Relaxed structures: Imm2 Cu2GeTe3(010) on P-3m1 La2O3(0001)

6 cells of Cu2GeTe3(010) on 11 of La2O3(0001), with [201] along [5-4-10]; the film is strained by +0.4% and −3.4% in the plane and +1.6% along its normal. The learned potential PET-MAD placed the film on the substrate, for up to three pairs of terminations. DFT then relaxed up to 6 Å on each side of the interface, with the rest of the substrate held and the rest of the film rigid, and the same atoms of each slab alone.

The interface (24 Cu, 12 Ge, 66 La, 99 O and 36 Te atoms), relaxed in r2SCAN+rVV10:
237
Lattice="-1.9621 10.1951 0 -13.7343 -3.3984 0 0 0 43.2" pbc="T T F"
O -13.736 -1.136 6.745
O -9.812 -1.136 6.745
O -5.888 -1.136 6.745
O -11.774 2.262 6.745
O -7.849 2.262 6.745
O -3.925 2.262 6.745
O -13.736 5.66 6.745
O -9.812 5.66 6.745
O -5.888 5.66 6.745
O -1.963 5.66 6.745
O -3.925 9.059 6.745
La -11.775 -2.271 7.373
La -13.737 1.127 7.373
La -9.813 1.127 7.373
La -5.889 1.127 7.373
La -1.965 1.127 7.373
La -11.775 4.525 7.373
La -7.851 4.525 7.373
La -3.927 4.525 7.373
La -9.813 7.924 7.373
La -5.889 7.924 7.373
La -1.965 7.924 7.373
O -13.732 -3.392 8.908
O -11.77 0.007 8.908
O -7.846 0.007 8.908
O -3.922 0.007 8.908
O -13.732 3.405 8.908
O -9.808 3.405 8.908
O -5.884 3.405 8.908
O -1.959 3.405 8.908
O -11.77 6.803 8.908
O -7.846 6.803 8.908
O -3.922 6.803 8.908
La -13.737 -1.135 10.403
La -9.813 -1.135 10.403
La -5.889 -1.135 10.403
La -11.775 2.263 10.403
La -7.851 2.263 10.403
La -3.927 2.263 10.403
La -13.737 5.662 10.403
La -9.813 5.662 10.403
La -5.889 5.662 10.403
La -1.965 5.662 10.403
La -3.927 9.06 10.403
O -11.77 -2.265 11.076
O -13.732 1.134 11.076
O -9.808 1.134 11.076
O -5.884 1.134 11.076
O -1.96 1.134 11.076
O -11.77 4.532 11.076
O -7.846 4.532 11.076
O -3.922 4.532 11.076
O -9.808 7.931 11.076
O -5.884 7.931 11.076
O -1.96 7.931 11.076
O -13.734 -1.133 12.842
O -9.81 -1.133 12.842
O -5.886 -1.133 12.842
O -11.772 2.266 12.842
O -7.848 2.266 12.842
O -3.924 2.266 12.842
O -13.734 5.664 12.842
O -9.81 5.664 12.842
O -5.886 5.664 12.842
O -1.962 5.664 12.842
O -3.924 9.062 12.842
La -11.772 -2.266 13.5
La -13.734 1.133 13.5
La -9.81 1.133 13.5
La -5.886 1.133 13.5
La -1.962 1.133 13.5
La -11.772 4.531 13.5
La -7.848 4.531 13.5
La -3.924 4.531 13.5
La -9.81 7.93 13.5
La -5.886 7.93 13.5
La -1.962 7.929 13.5
O -11.772 0 14.991
O -7.848 0 14.991
O -3.924 0 14.991
O 0 0 14.991
O -13.734 3.398 14.991
O -9.81 3.398 14.991
O -5.886 3.398 14.991
O -1.962 3.398 14.991
O -11.772 6.797 14.991
O -7.848 6.797 14.991
O -3.924 6.797 14.991
La -13.734 -1.133 16.481
La -9.81 -1.133 16.481
La -5.886 -1.133 16.481
La -11.772 2.266 16.481
La -7.848 2.266 16.481
La -3.924 2.266 16.481
La -13.734 5.664 16.481
La -9.81 5.664 16.481
La -5.886 5.664 16.481
La -1.962 5.664 16.481
La -3.924 9.062 16.481
O -11.772 -2.266 17.139
O -13.734 1.133 17.139
O -9.81 1.133 17.139
O -5.886 1.133 17.139
O -1.962 1.133 17.139
O -11.772 4.531 17.139
O -7.848 4.531 17.139
O -3.924 4.531 17.139
O -9.81 7.93 17.139
O -5.886 7.93 17.139
O -1.962 7.929 17.139
O -13.677 -1.141 18.837
O -9.859 -1.161 18.926
O -11.721 2.271 18.855
O -7.87 2.266 18.9
O -9.814 5.698 18.903
O -5.885 5.689 18.865
O -3.879 9.07 18.874
O -5.894 -1.114 19.025
O -13.765 5.624 19.049
O -3.954 2.266 19.169
O -1.987 5.657 19.167
La -11.81 -2.277 19.602
La -13.636 1.102 19.582
La -9.811 1.117 19.564
La -1.871 1.135 19.6
La -11.723 4.507 19.584
La -7.848 4.558 19.56
La -9.857 7.946 19.598
La -5.834 7.942 19.591
La -5.991 1.14 19.651
La -4.038 4.563 19.663
La -2.03 7.95 19.654
O -8.039 -0.011 20.889
O -6.209 3.585 21.013
O -11.697 6.667 21.028
O -11.831 0.078 21.134
O -0.106 0.253 21.09
O -13.385 3.109 21.148
O -4.221 6.939 21.072
O -1.522 3.219 21.213
O -9.703 3.508 21.175
O -3.51 -0.15 21.277
O -7.637 6.742 21.277
O -3.833 4.392 22.295
O -1.849 7.858 22.309
O -5.84 1.048 22.414
La -13.561 5.648 22.433
La -1.81 5.555 22.355
La -9.743 -1.086 22.464
La -3.788 2.094 22.495
La -7.829 2.293 22.488
La -5.779 -1.279 22.628
La -5.824 5.613 22.606
La -13.674 -1.141 22.702
La -11.753 2.28 22.729
La -9.762 5.629 22.681
La -3.844 9.023 22.691
O -11.649 -2.333 22.927
O -9.768 7.963 22.939
O -9.714 1.097 23.126
O -11.713 4.596 23.24
O -7.714 4.404 23.502
O -5.765 7.843 23.54
O -1.901 1.137 23.576
O -13.767 1.275 23.601
Cu -14.499 1.845 25.343
Cu -2.475 1.641 25.405
Cu -7.991 4.036 25.43
Te -3.173 4.184 25.487
Cu -6.183 7.935 25.46
Te -1.573 7.978 25.477
Te -11.829 -1.49 25.589
Te -4.708 0.268 25.645
Te -10.059 2.525 25.68
Te -8.342 6.538 25.756
Cu -9.943 0.067 26.056
Cu -13.538 6.252 26.051
Te -6.7 3.483 27.582
Te -5.013 7.394 27.644
Te -1.43 1.162 27.681
Te -13.566 1.738 27.712
Ge -4.33 4.764 27.731
Ge -2.678 8.718 27.73
Te -8.273 -0.52 27.802
Ge -5.976 0.874 27.789
Te -11.882 5.701 27.833
Ge -12.872 -0.853 27.867
Ge -11.242 3.096 27.874
Ge -9.581 7.081 27.901
Cu -7.856 3.976 29.813
Cu -6.232 7.934 29.827
Cu -9.553 0.049 29.915
Cu -2.67 1.685 29.85
Cu -14.802 2.271 29.882
Cu -13.181 6.256 29.934
Te -11.579 -1.444 30.018
Te -4.729 0.23 29.974
Te -9.929 2.537 30.017
Te -3.109 4.181 29.957
Te -15.206 4.764 29.97
Te -8.279 6.465 30.029
Te -8.167 -0.59 31.947
Te -1.3 1.109 31.947
Te -13.399 1.675 31.947
Te -6.532 3.375 31.947
Te -11.764 5.64 31.947
Te -4.897 7.339 31.947
Cu -12.988 -0.818 31.992
Cu -6.12 0.882 31.992
Cu -11.352 3.147 31.992
Cu -4.485 4.846 31.992
Cu -9.717 7.112 31.992
Cu -2.85 8.811 31.992
Te -11.718 -1.397 34.112
Te -4.851 0.302 34.112
Te -10.083 2.568 34.112
Te -3.216 4.267 34.112
Te -15.315 4.833 34.112
Te -8.448 6.532 34.112
Ge -9.41 -0.045 34.18
Ge -2.543 1.654 34.18
Ge -14.642 2.221 34.18
Ge -7.775 3.92 34.18
Ge -13.007 6.186 34.18
Ge -6.14 7.885 34.18
Cu -13.376 -0.655 35.816
Cu -6.509 1.044 35.816
Cu -11.741 3.31 35.816
Cu -4.874 5.009 35.816
Cu -10.106 7.275 35.816
Cu -3.239 8.974 35.816
Te -8.356 -0.517 36.479
Te -1.489 1.183 36.479
Te -13.588 1.749 36.479
Te -6.721 3.448 36.479
Te -11.953 5.714 36.479
Te -5.086 7.413 36.479

The strained slab of Imm2 Cu2GeTe3(010) alone (24 Cu, 12 Ge and 36 Te atoms), relaxed in r2SCAN+rVV10:
72
Lattice="-1.9621 10.1951 0 -13.7343 -3.3984 0 0 0 25.6" pbc="T T F"
Te -11.762 -1.385 7.282
Te -4.895 0.314 7.282
Te -10.127 2.579 7.282
Te -3.26 4.279 7.282
Te -8.492 6.544 7.282
Te -1.625 8.243 7.282
Cu -9.922 0.176 7.953
Cu -3.055 1.875 7.953
Cu -8.287 4.141 7.953
Cu -1.42 5.84 7.953
Cu -13.519 6.406 7.953
Cu -6.652 8.106 7.953
Ge -12.843 -0.888 9.561
Ge -5.976 0.811 9.561
Ge -11.208 3.076 9.561
Ge -4.341 4.776 9.561
Ge -9.573 7.041 9.561
Ge -2.706 8.741 9.561
Te -8.285 -0.539 9.674
Te -1.418 1.16 9.674
Te -13.517 1.727 9.674
Te -6.65 3.425 9.674
Te -11.882 5.691 9.674
Te -5.015 7.39 9.674
Te -11.601 -1.448 11.804
Cu -9.563 0.03 11.789
Te -4.734 0.251 11.804
Cu -2.696 1.729 11.789
Cu -14.796 2.295 11.789
Te -9.966 2.517 11.804
Cu -7.928 3.995 11.789
Te -3.099 4.216 11.804
Te -15.198 4.783 11.804
Cu -13.16 6.26 11.789
Te -8.331 6.482 11.804
Cu -6.293 7.959 11.789
Te -8.158 -0.599 13.809
Te -1.291 1.1 13.809
Te -13.39 1.666 13.809
Te -6.523 3.366 13.809
Te -11.755 5.631 13.809
Te -4.888 7.33 13.809
Cu -12.979 -0.827 13.854
Cu -6.111 0.873 13.854
Cu -11.343 3.138 13.854
Cu -4.476 4.837 13.854
Cu -9.708 7.103 13.854
Cu -2.841 8.802 13.854
Te -11.709 -1.406 15.973
Ge -9.401 -0.054 16.042
Te -4.842 0.293 15.973
Ge -2.534 1.645 16.042
Ge -14.633 2.212 16.042
Te -10.074 2.559 15.973
Ge -7.766 3.911 16.042
Te -3.207 4.258 15.973
Te -15.306 4.824 15.973
Ge -12.998 6.177 16.042
Te -8.439 6.523 15.973
Ge -6.131 7.876 16.042
Cu -13.367 -0.664 17.677
Cu -6.5 1.035 17.677
Cu -11.732 3.301 17.677
Cu -4.865 5 17.677
Cu -10.097 7.266 17.677
Cu -3.23 8.965 17.677
Te -8.347 -0.526 18.341
Te -1.48 1.173 18.341
Te -13.579 1.74 18.341
Te -6.712 3.439 18.341
Te -11.944 5.705 18.341
Te -5.077 7.404 18.341
